Relaxed point defects in BBe4PS4 (Pmn21)

Each is one defect in a periodic cell, named by the atoms that it adds and removes. Nearby atoms may have rearranged, and its site needn't be the most stable one. Unless it was free, the lattice is the bulk crystal's, which may come from another functional.

Li in place of one Be atom (B12Be47LiP12S48, charge -1), loosely relaxed in r2SCAN:
120
Lattice="0 0 9.6059 10.1334 0 0 0 17.0845 0" pbc="T T T"
Li 0.001 4.202 0.01
Be 3.369 7.657 0.047
Be 6.761 7.657 0.047
Be 10.132 7.689 0.022
Be -0.001 11.145 0.035
Be 3.374 11.134 0.036
Be 6.757 11.134 0.035
Be 3.364 4.2 0.081
Be 6.766 4.2 0.086
P 1.687 0.761 1.026
P 5.063 0.761 1.033
P 8.441 0.762 1.023
S 5.066 11.154 1.245
S 1.685 14.633 1.241
S 5.064 14.63 1.234
S 8.445 14.632 1.238
S 1.776 4.227 1.346
S 5.062 4.222 1.262
S 8.358 4.226 1.345
S 1.685 7.682 1.263
S 5.065 7.679 1.255
S 8.445 7.682 1.262
S 1.688 11.156 1.253
S 8.443 11.156 1.252
B 1.688 16.328 2.293
B 5.066 16.319 2.289
B 8.438 16.327 2.289
Be 5.065 2.449 2.379
Be 1.701 2.461 2.374
Be 8.429 2.459 2.374
Be 1.69 9.408 2.436
Be 5.065 9.413 2.431
Be 8.441 9.408 2.435
Be 1.69 12.89 2.438
Be 5.066 12.888 2.434
Be 8.442 12.89 2.437
Be 1.707 5.932 2.464
Be 5.065 5.94 2.455
Be 8.423 5.932 2.463
P 3.381 16.318 3.429
P 6.747 16.318 3.43
P 10.127 16.314 3.428
S 10.132 2.447 3.646
S 3.383 9.415 3.648
S 6.747 9.415 3.647
S 10.132 9.411 3.648
S 3.382 2.43 3.664
S 6.747 2.429 3.664
S 10.131 5.94 3.667
S 3.392 5.952 3.687
S 6.739 5.954 3.688
S 3.38 12.861 3.652
S 6.752 12.861 3.651
S 10.132 12.862 3.65
B 3.377 0.748 4.703
B 6.749 0.748 4.704
B 10.131 0.761 4.686
Be 3.39 7.685 4.848
Be 6.741 7.686 4.848
Be 10.132 7.672 4.842
Be -0.001 11.135 4.835
Be 3.38 11.136 4.837
Be 6.752 11.136 4.837
Be -0.001 14.637 4.767
Be 3.381 14.638 4.765
Be 6.75 14.637 4.765
Be 3.373 4.195 4.86
Be 6.759 4.195 4.859
Be 10.132 4.197 4.853
P 1.688 0.749 5.829
P 8.438 0.749 5.828
P 5.062 0.752 5.84
S 1.702 7.71 6.036
S 8.429 7.71 6.037
S 1.69 11.155 6.049
S 8.441 11.155 6.048
S 1.692 14.626 6.036
S 5.065 14.636 6.048
S 8.438 14.626 6.035
S 1.685 4.225 6.07
S 5.066 4.221 6.073
S 8.445 4.223 6.07
S 5.065 7.694 6.074
S 5.066 11.151 6.057
B 1.684 16.312 7.096
B 5.064 16.323 7.107
B 8.444 16.312 7.095
Be 1.677 2.423 7.169
Be 5.066 2.443 7.188
Be 8.454 2.421 7.17
Be 1.671 5.981 7.241
Be 8.458 5.98 7.24
Be 1.686 9.418 7.244
Be 8.445 9.418 7.243
Be 1.689 12.886 7.238
Be 5.066 12.888 7.241
Be 8.444 12.886 7.237
Be 5.066 5.948 7.265
Be 5.065 9.415 7.256
P 3.371 16.315 8.24
P 6.756 16.315 8.238
P 10.13 16.286 8.236
S 10.132 2.334 8.375
S 3.372 2.452 8.45
S 10.131 6.071 8.388
S 6.759 2.453 8.451
S 3.369 5.935 8.46
S 6.762 5.932 8.462
S 3.374 9.404 8.464
S 6.757 9.405 8.463
S 10.132 9.44 8.458
S -0.001 12.856 8.453
S 3.376 12.86 8.455
S 6.756 12.86 8.455
B 10.132 0.733 9.477
B 3.376 0.767 9.495
B 6.752 0.766 9.495
Be 0 14.621 9.566
Be 3.373 14.636 9.573
Be 6.757 14.637 9.572

Li in place of one Be atom (B12Be47LiP12S48, atomic moments summing to 0.6 μB), loosely relaxed in r2SCAN:
120
Lattice="0 0 9.6059 10.1334 0 0 0 17.0845 0" pbc="T T T"
Be 3.381 4.207 0.043
Be 6.76 4.205 0.043
Be 0.001 7.665 0.036
Be 3.377 7.675 0.038
Be 6.759 7.674 0.038
Be 3.373 11.142 0.041
Be 6.759 11.141 0.041
Be 10.132 11.133 0.011
Be 6.753 14.632 0
Be 0.005 4.213 0.054
P 1.699 0.756 1.035
P 5.07 0.764 1.031
P 8.435 0.753 1.036
S 5.068 7.678 1.247
S 1.684 11.163 1.249
S 8.447 11.16 1.249
S 5.063 14.641 1.247
S 1.695 4.228 1.26
S 5.071 4.225 1.257
S 8.446 4.226 1.26
S 1.689 7.681 1.251
S 8.446 7.679 1.251
S 5.066 11.155 1.251
S 8.354 14.646 1.316
S 1.77 14.656 1.307
B 1.711 16.319 2.313
B 5.067 16.325 2.297
B 8.426 16.316 2.316
Be 1.69 2.449 2.365
Be 8.448 2.446 2.365
Be 5.067 2.451 2.365
Be 1.693 5.958 2.442
Be 5.069 5.955 2.439
Be 8.446 5.956 2.442
Be 1.689 9.425 2.431
Be 5.066 9.415 2.431
Be 8.444 9.423 2.432
Be 1.703 12.904 2.449
Be 5.065 12.889 2.448
Be 8.425 12.899 2.454
P 0.002 16.323 3.433
P 3.391 16.339 3.448
P 6.749 16.338 3.45
S 0.002 2.451 3.642
S 3.382 2.454 3.642
S 6.759 2.451 3.645
S 0 9.4 3.645
S 3.381 9.399 3.644
S 6.751 9.396 3.643
S 0.002 5.934 3.653
S 3.382 5.936 3.653
S 6.757 5.933 3.653
S 6.742 12.849 3.676
S 3.385 12.855 3.673
S 10.132 12.862 3.656
B 0.006 0.761 4.688
B 3.399 0.776 4.697
B 6.734 0.772 4.698
Be 0.003 4.202 4.841
Be 3.384 4.205 4.84
Be 6.757 4.203 4.842
Be 0.001 7.674 4.839
Be 3.381 7.675 4.839
Be 6.755 7.673 4.839
Be 0 11.131 4.834
Be 3.389 11.122 4.838
Be 6.741 11.118 4.84
Be 0 14.635 4.759
Be 3.385 14.639 4.769
Be 6.747 14.635 4.768
P 1.701 0.786 5.821
P 5.07 0.779 5.847
P 8.449 0.779 5.831
S 1.702 11.129 6.03
S 8.429 11.125 6.03
S 1.689 14.635 6.035
S 8.441 14.63 6.036
S 1.693 4.227 6.055
S 5.07 4.227 6.057
S 8.448 4.223 6.056
S 1.691 7.677 6.051
S 5.068 7.682 6.056
S 8.444 7.675 6.051
S 5.065 11.145 6.065
S 5.067 14.639 6.05
B 1.726 16.316 7.064
B 5.067 16.324 7.093
B 8.406 16.299 7.071
Be 1.699 2.463 7.174
Be 5.07 2.459 7.179
Be 8.443 2.46 7.179
Be 1.692 5.954 7.242
Be 5.07 5.956 7.242
Be 8.446 5.952 7.242
Be 1.688 9.412 7.24
Be 8.445 9.409 7.241
Be 8.444 12.845 7.231
Be 1.686 12.851 7.232
Be 5.066 9.415 7.251
Be 5.065 12.884 7.259
P 0.006 16.521 8.065
P 3.389 16.324 8.243
P 6.747 16.315 8.244
S 10.132 12.767 8.361
S 0.005 2.468 8.452
S 3.382 2.458 8.451
S 6.757 2.455 8.451
S 0.003 5.926 8.456
S 3.38 5.936 8.455
S 6.759 5.934 8.456
S 0 9.38 8.454
S 3.375 9.405 8.459
S 6.758 9.403 8.459
S 3.372 12.867 8.462
S 6.758 12.865 8.461
B 3.378 0.77 9.496
B 6.756 0.765 9.495
B 10.131 0.78 9.513
Be 3.373 14.637 9.602
Li 10.119 14.602 9.588
